Relaxed structures from a DFT study of Re on Ru's site at the basal ⟨a⟩ edge dislocation in Ru (P63/mmc)

They can include metastable forms and reference structures, such as a clean host or a free molecule. Learned potentials proposed many of the starting structures, and made any amorphous part.

The defect in the dipole's cell (ReRu743), relaxed in PBEsol with the first 500 atoms held:
744
Lattice="41.8698 0 0 0.0729 25.5336 2.3305 0 0 9.3219" pbc="T T T"
Ru 9.901 5.577 0.554
Ru 15.733 1.311 0.733
Ru 7.262 1.406 0.698
Ru 10.095 1.443 0.69
Ru 12.938 1.419 0.696
Ru 16.022 5.474 0.738
Ru 13.245 5.621 0.669
Ru 26.88 0.746 0.822
Ru 29.653 0.678 0.839
Ru 24.102 0.865 0.804
Ru 21.319 1.009 0.784
Ru 18.534 1.159 0.763
Ru 26.981 4.971 0.786
Ru 24.264 5.072 0.781
Ru 21.541 5.201 0.775
Ru 18.815 5.339 0.767
Ru 8.628 3.496 1.405
Ru 11.547 3.532 1.365
Ru 31.076 15.544 1.428
Ru 28.512 15.559 1.446
Ru 20.036 3.173 1.536
Ru 17.249 3.324 1.504
Ru 14.428 3.473 1.461
Ru 25.691 7.139 1.548
Ru 28.376 7.061 1.546
Ru 28.44 11.312 1.517
Ru 25.809 11.398 1.529
Ru 23.187 11.537 1.545
Ru 25.926 15.669 1.498
Ru 23.345 15.846 1.531
Ru 28.304 2.821 1.577
Ru 25.554 2.906 1.566
Ru 22.799 3.031 1.552
Ru 23.013 7.254 1.551
Ru 20.35 7.39 1.56
Ru 17.712 7.539 1.58
Ru 15.136 7.723 1.636
Ru 20.576 11.691 1.563
Ru 17.971 11.848 1.583
Ru 15.368 11.998 1.605
Ru 7.533 12.089 1.621
Ru 10.146 12.115 1.636
Ru 12.755 12.094 1.623
Ru 20.738 16.004 1.55
Ru 18.112 16.15 1.561
Ru 4.835 16.262 1.568
Ru 7.493 16.35 1.574
Ru 15.468 16.273 1.569
Ru 10.153 16.38 1.577
Ru 12.812 16.356 1.575
Ru 12.62 7.874 1.74
Ru 10.159 7.818 1.769
Ru 11.422 5.6 2.842
Ru 8.68 5.588 2.918
Ru 28.592 17.646 2.932
Ru 31.086 17.719 2.886
Ru 33.555 17.657 2.933
Ru 8.665 1.425 3.028
Ru 11.523 1.447 3.008
Ru 14.332 1.374 3.049
Ru 28.467 13.443 3.032
Ru 26.085 17.808 3.018
Ru 36.075 17.835 3.034
Ru 25.491 0.802 3.143
Ru 22.711 0.936 3.125
Ru 19.927 1.083 3.104
Ru 17.135 1.235 3.081
Ru 28.34 4.937 3.118
Ru 25.622 5.018 3.114
Ru 22.904 5.135 3.109
Ru 20.179 5.269 3.102
Ru 17.424 5.408 3.087
Ru 14.637 5.551 3.055
Ru 28.409 9.181 3.082
Ru 25.753 9.265 3.088
Ru 23.11 9.389 3.096
Ru 20.483 9.535 3.108
Ru 17.877 9.694 3.126
Ru 25.853 13.541 3.052
Ru 23.251 13.691 3.074
Ru 20.646 13.848 3.094
Ru 18.035 14.002 3.112
Ru 15.413 14.139 3.127
Ru 7.516 14.218 3.138
Ru 12.781 14.225 3.141
Ru 10.149 14.255 3.145
Ru 23.505 17.998 3.076
Ru 38.666 18.003 3.083
Ru 20.871 18.149 3.099
Ru 41.309 18.143 3.099
Ru 2.106 18.274 3.105
Ru 18.208 18.285 3.106
Ru 4.784 18.389 3.108
Ru 15.529 18.399 3.109
Ru 7.47 18.469 3.11
Ru 10.157 18.503 3.111
Ru 12.845 18.476 3.11
Ru 23.964 22.217 3.147
Ru 21.185 22.365 3.122
Ru 1.918 22.499 3.104
Ru 18.419 22.509 3.104
Ru 4.67 22.621 3.091
Ru 15.664 22.633 3.09
Ru 7.418 22.709 3.08
Ru 10.166 22.745 3.076
Ru 12.916 22.717 3.08
Ru 28.269 0.706 3.165
Ru 15.295 9.866 3.158
Ru 7.577 9.971 3.202
Ru 10.145 9.992 3.228
Ru 12.716 9.982 3.209
Ru 26.804 22.048 3.212
Ru 35.439 22.073 3.187
Ru 29.651 22.044 3.258
Ru 32.563 22.01 3.283
Ru 10.095 3.496 3.707
Ru 12.965 3.523 3.729
Ru 15.847 3.402 3.819
Ru 7.219 3.535 3.766
Ru 29.798 15.538 3.765
Ru 32.359 15.541 3.765
Ru 27.219 15.601 3.803
Ru 24.638 15.758 3.849
Ru 6.004 24.78 3.836
Ru 14.339 24.794 3.835
Ru 8.776 24.852 3.818
Ru 11.563 24.857 3.816
Ru 26.929 2.857 3.902
Ru 24.178 2.965 3.89
Ru 21.42 3.101 3.875
Ru 18.645 3.248 3.851
Ru 27.032 7.095 3.877
Ru 24.351 7.192 3.88
Ru 21.679 7.32 3.885
Ru 19.028 7.463 3.896
Ru 16.419 7.627 3.931
Ru 27.124 11.348 3.852
Ru 24.496 11.463 3.868
Ru 21.881 11.614 3.884
Ru 19.273 11.769 3.903
Ru 16.671 11.926 3.925
Ru 14.065 12.057 3.946
Ru 22.046 15.927 3.871
Ru 19.427 16.079 3.886
Ru 3.511 16.205 3.895
Ru 16.792 16.215 3.895
Ru 6.163 16.311 3.901
Ru 14.141 16.321 3.902
Ru 8.823 16.374 3.906
Ru 11.482 16.376 3.906
Ru 25.163 20.055 3.914
Ru 37.018 20.067 3.911
Ru 22.414 20.2 3.89
Ru 39.795 20.197 3.889
Ru 0.649 20.329 3.881
Ru 19.677 20.339 3.882
Ru 3.369 20.455 3.876
Ru 16.955 20.466 3.876
Ru 6.086 20.557 3.871
Ru 8.803 20.618 3.868
Ru 11.521 20.618 3.868
Ru 14.239 20.567 3.871
Ru 25.485 24.225 3.919
Ru 22.684 24.381 3.895
Ru 19.899 24.53 3.872
Ru 17.116 24.674 3.852
Ru 13.884 7.835 4.021
Ru 8.841 12.116 3.961
Ru 11.449 12.112 3.962
Ru 34.244 19.921 3.964
Ru 28.156 19.956 4.011
Ru 28.278 24.123 3.964
Ru 31.118 24.094 3.968
Ru 8.9 7.882 4.086
Ru 11.399 7.853 4.086
Ru 30.942 19.965 4.109
Ru 10.269 5.571 5.209
Ru 29.826 17.681 5.232
Ru 32.326 17.655 5.23
Ru 13.051 5.58 5.301
Ru 27.34 17.704 5.299
Ru 34.816 17.721 5.333
Ru 21.319 1.009 5.445
Ru 18.533 1.158 5.423
Ru 15.732 1.314 5.398
Ru 7.263 1.408 5.362
Ru 10.099 1.441 5.35
Ru 12.938 1.415 5.354
Ru 26.981 4.971 5.446
Ru 24.264 5.072 5.442
Ru 21.542 5.2 5.436
Ru 18.805 5.34 5.428
Ru 16.055 5.485 5.403
Ru 27.08 9.217 5.416
Ru 24.429 9.324 5.422
Ru 21.794 9.461 5.431
Ru 19.177 9.613 5.447
Ru 29.773 13.424 5.356
Ru 27.157 13.481 5.372
Ru 24.552 13.614 5.393
Ru 21.949 13.77 5.415
Ru 19.341 13.926 5.434
Ru 24.804 17.913 5.388
Ru 37.364 17.922 5.394
Ru 22.193 18.076 5.422
Ru 39.986 18.074 5.423
Ru 0.77 18.21 5.434
Ru 19.542 18.219 5.433
Ru 3.444 18.335 5.437
Ru 16.87 18.346 5.438
Ru 6.126 18.435 5.439
Ru 14.188 18.442 5.44
Ru 8.813 18.493 5.441
Ru 11.502 18.498 5.441
Ru 0.54 22.431 5.442
Ru 19.799 22.439 5.442
Ru 3.295 22.563 5.428
Ru 17.041 22.574 5.428
Ru 6.044 22.671 5.416
Ru 8.793 22.734 5.408
Ru 11.54 22.739 5.406
Ru 14.29 22.681 5.415
Ru 26.879 0.745 5.482
Ru 29.655 0.68 5.501
Ru 24.102 0.865 5.465
Ru 16.585 9.782 5.469
Ru 14.003 9.938 5.516
Ru 16.725 14.076 5.45
Ru 6.198 14.183 5.463
Ru 8.833 14.246 5.474
Ru 14.098 14.19 5.466
Ru 11.465 14.251 5.474
Ru 25.371 22.137 5.498
Ru 36.843 22.145 5.501
Ru 22.573 22.291 5.466
Ru 8.864 9.995 5.552
Ru 11.425 9.997 5.553
Ru 28.251 22.013 5.587
Ru 31.119 22.04 5.611
Ru 33.997 21.997 5.553
Ru 8.654 3.524 6.037
Ru 11.563 3.492 6.06
Ru 14.411 3.491 6.104
Ru 31.078 15.544 6.089
Ru 28.507 15.555 6.109
Ru 10.173 24.868 6.145
Ru 28.303 2.821 6.237
Ru 25.555 2.905 6.227
Ru 22.8 3.03 6.213
Ru 20.034 3.174 6.195
Ru 17.253 3.323 6.17
Ru 25.691 7.139 6.209
Ru 28.375 7.061 6.207
Ru 23.013 7.254 6.212
Ru 20.35 7.39 6.219
Ru 17.717 7.541 6.242
Ru 28.44 11.312 6.177
Ru 25.809 11.4 6.19
Ru 23.187 11.538 6.206
Ru 20.576 11.691 6.224
Ru 17.971 11.849 6.244
Ru 25.928 15.674 6.16
Ru 23.345 15.846 6.192
Ru 20.739 16.005 6.21
Ru 18.112 16.15 6.222
Ru 4.835 16.262 6.229
Ru 7.493 16.349 6.235
Ru 15.468 16.273 6.23
Ru 10.152 16.38 6.238
Ru 12.812 16.356 6.235
Ru 23.795 20.131 6.23
Ru 38.414 20.13 6.224
Ru 21.04 20.27 6.215
Ru 41.158 20.264 6.215
Ru 2.01 20.394 6.209
Ru 18.316 20.404 6.209
Ru 4.727 20.509 6.204
Ru 15.597 20.52 6.204
Ru 7.445 20.594 6.2
Ru 10.162 20.626 6.198
Ru 12.879 20.6 6.2
Ru 24.083 24.305 6.236
Ru 21.291 24.456 6.213
Ru 18.507 24.604 6.193
Ru 4.617 24.726 6.174
Ru 15.727 24.736 6.174
Ru 7.388 24.823 6.159
Ru 12.949 24.831 6.153
Ru 15.139 7.734 6.302
Ru 15.369 11.998 6.266
Ru 7.533 12.088 6.28
Ru 10.145 12.115 6.297
Ru 12.755 12.094 6.286
Ru 26.579 19.988 6.261
Ru 35.618 19.996 6.271
Ru 29.694 24.09 6.309
Ru 32.552 24.109 6.29
Ru 26.886 24.164 6.268
Ru 10.139 7.82 6.431
Ru 12.633 7.89 6.387
Ru 32.526 19.946 6.404
Ru 29.79 19.934 6.478
Ru 8.727 5.606 7.514
Ru 31.066 17.72 7.548
Ru 11.46 5.591 7.553
Ru 33.562 17.645 7.607
Ru 28.604 17.662 7.579
Ru 17.135 1.237 7.741
Ru 8.673 1.441 7.674
Ru 11.529 1.432 7.689
Ru 14.325 1.382 7.705
Ru 14.614 5.551 7.693
Ru 28.409 9.181 7.743
Ru 25.753 9.266 7.749
Ru 28.466 13.443 7.695
Ru 25.854 13.541 7.713
Ru 23.251 13.691 7.735
Ru 26.087 17.817 7.684
Ru 36.074 17.832 7.694
Ru 23.509 18.001 7.739
Ru 38.669 18.001 7.742
Ru 7.418 22.709 7.742
Ru 10.167 22.744 7.737
Ru 12.915 22.716 7.74
Ru 28.265 0.705 7.822
Ru 25.493 0.8 7.807
Ru 22.712 0.935 7.785
Ru 19.926 1.083 7.765
Ru 28.34 4.937 7.779
Ru 25.622 5.018 7.775
Ru 22.904 5.135 7.77
Ru 20.178 5.269 7.763
Ru 17.427 5.41 7.752
Ru 23.109 9.389 7.757
Ru 20.483 9.535 7.768
Ru 17.878 9.694 7.788
Ru 15.296 9.871 7.82
Ru 20.646 13.849 7.755
Ru 18.035 14.002 7.772
Ru 15.413 14.14 7.789
Ru 7.516 14.219 7.8
Ru 12.781 14.225 7.801
Ru 10.149 14.255 7.806
Ru 20.871 18.149 7.758
Ru 41.309 18.143 7.761
Ru 2.105 18.275 7.767
Ru 18.207 18.285 7.767
Ru 4.785 18.389 7.769
Ru 15.53 18.399 7.77
Ru 7.469 18.47 7.771
Ru 10.158 18.503 7.772
Ru 12.845 18.476 7.771
Ru 23.968 22.215 7.813
Ru 21.182 22.366 7.782
Ru 1.919 22.499 7.765
Ru 18.419 22.508 7.765
Ru 4.671 22.622 7.751
Ru 15.664 22.633 7.752
Ru 7.572 9.978 7.861
Ru 10.147 9.992 7.889
Ru 12.711 9.979 7.872
Ru 32.588 22.04 7.914
Ru 26.789 22.065 7.855
Ru 35.429 22.061 7.863
Ru 29.669 22.006 7.952
Ru 7.233 3.523 8.403
Ru 10.09 3.501 8.373
Ru 12.978 3.547 8.415
Ru 29.799 15.545 8.422
Ru 32.359 15.534 8.429
Ru 21.419 3.101 8.536
Ru 18.647 3.249 8.515
Ru 15.836 3.402 8.469
Ru 27.032 7.094 8.539
Ru 24.351 7.193 8.541
Ru 21.679 7.32 8.545
Ru 27.124 11.346 8.514
Ru 24.496 11.464 8.529
Ru 21.881 11.613 8.545
Ru 27.218 15.601 8.463
Ru 24.641 15.761 8.508
Ru 22.045 15.927 8.533
Ru 19.428 16.078 8.547
Ru 39.789 20.197 8.549
Ru 0.649 20.33 8.542
Ru 19.678 20.338 8.543
Ru 3.37 20.455 8.537
Ru 16.956 20.466 8.537
Ru 6.086 20.557 8.532
Ru 8.803 20.615 8.529
Ru 11.521 20.622 8.529
Ru 14.238 20.566 8.532
Ru 19.899 24.531 8.533
Ru 17.116 24.675 8.513
Ru 6.003 24.781 8.498
Ru 8.778 24.85 8.479
Ru 14.338 24.793 8.495
Ru 11.565 24.858 8.479
Ru 26.929 2.857 8.563
Ru 24.178 2.964 8.551
Ru 19.03 7.463 8.559
Ru 16.42 7.631 8.595
Ru 19.273 11.769 8.564
Ru 16.671 11.928 8.587
Ru 8.841 12.112 8.62
Ru 11.449 12.118 8.625
Ru 14.064 12.053 8.607
Ru 3.511 16.204 8.556
Ru 16.792 16.216 8.557
Ru 6.163 16.312 8.562
Ru 14.141 16.32 8.564
Ru 8.823 16.373 8.567
Ru 11.483 16.377 8.567
Ru 27.972 19.916 8.646
Ru 34.109 19.956 8.64
Ru 25.195 20.064 8.578
Ru 37.046 20.061 8.569
Ru 22.405 20.2 8.551
Ru 28.279 24.119 8.621
Ru 31.122 24.092 8.628
Ru 25.484 24.228 8.584
Ru 22.684 24.38 8.554
Ru 13.888 7.837 8.66
Ru 8.905 7.877 8.739
Ru 11.405 7.865 8.753
Ru 31.312 19.96 8.766
Ru 29.821 17.669 9.887
Ru 32.321 17.66 9.899
Ru 29.773 13.418 10.015
Ru 27.158 13.485 10.033
Ru 27.336 17.702 9.981
Ru 34.813 17.72 9.978
Ru 24.803 17.91 10.046
Ru 27.08 9.218 10.076
Ru 24.429 9.323 10.083
Ru 21.794 9.461 10.093
Ru 19.177 9.613 10.107
Ru 16.581 9.779 10.133
Ru 24.551 13.611 10.053
Ru 21.949 13.771 10.076
Ru 19.341 13.926 10.095
Ru 16.725 14.075 10.112
Ru 6.198 14.181 10.124
Ru 8.833 14.248 10.134
Ru 11.465 14.249 10.136
Ru 14.098 14.192 10.126
Ru 37.364 17.924 10.055
Ru 22.192 18.076 10.081
Ru 39.985 18.074 10.086
Ru 0.77 18.21 10.094
Ru 19.542 18.219 10.095
Ru 3.444 18.335 10.098
Ru 16.87 18.346 10.099
Ru 6.126 18.434 10.101
Ru 14.188 18.444 10.101
Ru 8.813 18.495 10.102
Ru 11.502 18.497 10.102
Ru 22.571 22.291 10.124
Ru 0.54 22.431 10.102
Ru 19.8 22.439 10.104
Ru 3.295 22.563 10.089
Ru 17.041 22.575 10.089
Ru 6.044 22.671 10.077
Ru 8.793 22.735 10.068
Ru 11.541 22.739 10.069
Ru 14.289 22.68 10.076
Ru 14.004 9.938 10.177
Ru 8.863 10.001 10.21
Ru 11.424 9.991 10.218
Ru 28.238 21.991 10.223
Ru 33.982 22.011 10.238
Ru 25.381 22.137 10.17
Ru 36.852 22.145 10.153
Ru 31.124 22.035 10.268
Ru 4.617 24.724 10.837
Ru 15.725 24.739 10.833
Ru 7.392 24.823 10.816
Ru 12.953 24.833 10.817
Ru 10.167 24.869 10.807
Ru 26.602 19.988 10.945
Ru 35.639 19.993 10.914
Ru 23.791 20.129 10.887
Ru 38.411 20.131 10.888
Ru 21.041 20.27 10.877
Ru 41.159 20.264 10.876
Ru 2.01 20.394 10.87
Ru 18.316 20.404 10.87
Ru 4.728 20.509 10.865
Ru 15.597 20.52 10.865
Ru 7.445 20.593 10.861
Ru 10.162 20.626 10.859
Ru 12.88 20.6 10.861
Ru 26.892 24.157 10.934
Ru 24.082 24.303 10.898
Ru 21.292 24.456 10.874
Ru 18.506 24.604 10.854
Ru 29.687 24.105 10.951
Ru 32.544 24.093 10.967
Ru 29.75 19.946 11.086
Ru 32.478 19.928 11.131
Ru 4.472 1.298 0.74
Ru 4.176 5.47 0.748
Ru 7.105 5.578 0.68
Ru 32.44 0.684 0.838
Ru 35.214 0.75 0.819
Ru 37.988 0.866 0.802
Ru 40.769 1.005 0.783
Ru 1.678 1.148 0.763
Ru 29.698 4.914 0.788
Ru 32.415 4.919 0.788
Ru 35.131 4.975 0.783
Ru 37.848 5.075 0.778
Ru 40.572 5.199 0.772
Ru 1.434 5.333 0.766
Ru 39.301 3.03 1.55
Ru 0.194 3.168 1.535
Ru 2.965 3.31 1.513
Ru 5.79 3.47 1.456
Ru 31.061 7.032 1.545
Ru 33.748 7.064 1.545
Ru 36.43 7.142 1.547
Ru 39.116 7.255 1.548
Ru 31.072 11.28 1.511
Ru 33.706 11.315 1.517
Ru 36.338 11.405 1.529
Ru 38.963 11.542 1.543
Ru 33.65 15.555 1.456
Ru 36.231 15.685 1.504
Ru 38.817 15.85 1.534
Ru 41.43 16 1.55
Ru 31.051 2.791 1.58
Ru 33.801 2.824 1.575
Ru 36.546 2.908 1.565
Ru 41.788 7.386 1.554
Ru 2.557 7.529 1.573
Ru 5.152 7.698 1.621
Ru 41.579 11.687 1.56
Ru 2.317 11.836 1.579
Ru 4.921 11.984 1.602
Ru 2.19 16.139 1.561
Ru 7.663 7.889 1.708
Ru 5.601 5.535 3.047
Ru 31.077 13.42 3.021
Ru 33.689 13.446 3.037
Ru 36.599 0.804 3.143
Ru 39.378 0.934 3.122
Ru 0.289 1.076 3.104
Ru 3.073 1.222 3.083
Ru 5.877 1.365 3.05
Ru 31.057 4.909 3.118
Ru 33.775 4.939 3.117
Ru 36.492 5.02 3.113
Ru 39.209 5.135 3.104
Ru 0.063 5.264 3.102
Ru 2.805 5.4 3.093
Ru 31.068 9.156 3.079
Ru 33.729 9.185 3.082
Ru 36.386 9.271 3.087
Ru 39.032 9.392 3.091
Ru 41.663 9.532 3.105
Ru 2.405 9.681 3.122
Ru 36.301 13.549 3.053
Ru 38.906 13.694 3.076
Ru 41.515 13.844 3.094
Ru 2.26 13.99 3.11
Ru 4.883 14.128 3.126
Ru 38.25 22.218 3.148
Ru 41.029 22.361 3.119
Ru 31.045 0.667 3.172
Ru 33.83 0.71 3.159
Ru 4.992 9.849 3.15
Ru 4.375 3.386 3.817
Ru 29.757 11.286 3.843
Ru 32.389 11.289 3.843
Ru 34.942 15.608 3.811
Ru 29.678 2.797 3.911
Ru 32.426 2.8 3.909
Ru 35.174 2.86 3.901
Ru 37.926 2.963 3.885
Ru 40.677 3.095 3.871
Ru 1.576 3.238 3.857
Ru 29.718 7.038 3.876
Ru 32.406 7.041 3.876
Ru 35.095 7.097 3.874
Ru 37.779 7.196 3.872
Ru 40.449 7.319 3.876
Ru 1.236 7.456 3.89
Ru 3.86 7.609 3.921
Ru 35.024 11.351 3.853
Ru 37.654 11.473 3.864
Ru 40.27 11.615 3.88
Ru 1.013 11.761 3.9
Ru 3.618 11.913 3.922
Ru 6.225 12.043 3.942
Ru 37.52 15.77 3.851
Ru 40.12 15.925 3.873
Ru 0.873 16.07 3.886
Ru 36.746 24.235 3.919
Ru 39.541 24.379 3.892
Ru 0.451 24.523 3.873
Ru 3.229 24.662 3.855
Ru 6.409 7.809 3.982
Ru 33.953 24.124 3.956
Ru 40.768 1.007 5.444
Ru 1.679 1.148 5.424
Ru 4.472 1.295 5.398
Ru 29.699 4.918 5.45
Ru 32.414 4.916 5.447
Ru 35.132 4.975 5.445
Ru 37.847 5.077 5.437
Ru 40.574 5.2 5.432
Ru 1.427 5.332 5.427
Ru 4.205 5.465 5.406
Ru 6.976 5.611 5.356
Ru 29.738 9.161 5.411
Ru 32.396 9.161 5.41
Ru 35.056 9.222 5.414
Ru 37.707 9.325 5.418
Ru 40.353 9.457 5.427
Ru 1.104 9.603 5.442
Ru 32.38 13.419 5.356
Ru 34.996 13.49 5.375
Ru 37.605 13.616 5.395
Ru 40.21 13.769 5.416
Ru 0.952 13.918 5.433
Ru 3.57 14.061 5.449
Ru 32.442 0.682 5.499
Ru 35.213 0.751 5.48
Ru 37.99 0.868 5.462
Ru 3.705 9.761 5.464
Ru 6.281 9.925 5.505
Ru 39.644 22.289 5.46
Ru 5.779 3.459 6.131
Ru 33.645 15.562 6.114
Ru 31.052 2.791 6.241
Ru 33.798 2.824 6.237
Ru 36.546 2.905 6.227
Ru 39.3 3.035 6.212
Ru 0.193 3.164 6.2
Ru 2.971 3.312 6.169
Ru 31.065 7.032 6.206
Ru 33.743 7.064 6.205
Ru 36.432 7.143 6.212
Re 39.115 7.254 6.209
Ru 41.787 7.386 6.221
Ru 2.564 7.526 6.232
Ru 31.072 11.28 6.172
Ru 33.705 11.316 6.178
Ru 36.338 11.407 6.192
Ru 38.964 11.534 6.204
Ru 41.579 11.689 6.223
Ru 2.318 11.837 6.24
Ru 36.231 15.681 6.166
Ru 38.818 15.848 6.194
Ru 41.43 15.998 6.212
Ru 2.19 16.139 6.222
Ru 38.147 24.307 6.234
Ru 40.931 24.452 6.212
Ru 1.841 24.593 6.194
Ru 5.149 7.696 6.28
Ru 4.92 11.983 6.263
Ru 35.341 24.165 6.268
Ru 7.67 7.877 6.382
Ru 3.075 1.222 7.744
Ru 5.872 1.363 7.714
Ru 5.581 5.539 7.726
Ru 31.068 9.156 7.74
Ru 33.727 9.183 7.742
Ru 36.385 9.272 7.747
Ru 31.076 13.42 7.682
Ru 33.688 13.445 7.696
Ru 36.302 13.549 7.714
Ru 38.906 13.693 7.735
Ru 31.051 0.666 7.832
Ru 33.825 0.71 7.823
Ru 36.601 0.805 7.801
Ru 39.378 0.936 7.784
Ru 0.287 1.076 7.765
Ru 31.057 4.909 7.78
Ru 33.774 4.94 7.777
Ru 36.49 5.02 7.772
Ru 39.21 5.136 7.771
Ru 0.064 5.264 7.762
Ru 2.809 5.4 7.751
Ru 39.032 9.389 7.758
Ru 41.664 9.532 7.766
Ru 2.406 9.68 7.782
Ru 4.993 9.847 7.812
Ru 41.515 13.844 7.755
Ru 2.26 13.99 7.771
Ru 4.883 14.127 7.786
Ru 38.255 22.22 7.804
Ru 41.027 22.361 7.781
Ru 37.919 2.963 8.549
Ru 40.684 3.095 8.535
Ru 1.578 3.239 8.515
Ru 4.367 3.386 8.486
Ru 29.718 7.039 8.537
Ru 32.406 7.039 8.537
Ru 35.095 7.099 8.538
Ru 37.77 7.196 8.537
Ru 40.458 7.32 8.541
Ru 29.756 11.287 8.503
Ru 32.388 11.287 8.504
Ru 35.023 11.352 8.514
Ru 37.65 11.472 8.527
Ru 40.274 11.616 8.543
Ru 34.939 15.609 8.472
Ru 37.521 15.767 8.513
Ru 40.12 15.925 8.534
Ru 0.873 16.07 8.547
Ru 0.451 24.523 8.534
Ru 3.23 24.662 8.515
Ru 29.678 2.797 8.57
Ru 32.425 2.799 8.571
Ru 35.174 2.861 8.562
Ru 1.237 7.456 8.553
Ru 3.861 7.606 8.582
Ru 1.014 11.761 8.561
Ru 3.619 11.912 8.582
Ru 6.224 12.047 8.604
Ru 33.955 24.127 8.621
Ru 36.746 24.233 8.578
Ru 39.541 24.382 8.554
Ru 6.412 7.811 8.659
Ru 32.38 13.423 10.019
Ru 34.998 13.486 10.035
Ru 29.738 9.16 10.072
Ru 32.397 9.162 10.072
Ru 35.056 9.221 10.075
Ru 37.71 9.327 10.081
Ru 40.35 9.46 10.09
Ru 1.104 9.604 10.103
Ru 3.703 9.762 10.125
Ru 37.604 13.62 10.056
Ru 40.21 13.77 10.077
Ru 0.952 13.917 10.094
Ru 3.57 14.062 10.109
Ru 39.642 22.29 10.124
Ru 6.284 9.923 10.166
Ru 35.345 24.168 10.926
Ru 38.144 24.308 10.895
Ru 40.932 24.452 10.873
Ru 1.841 24.593 10.855
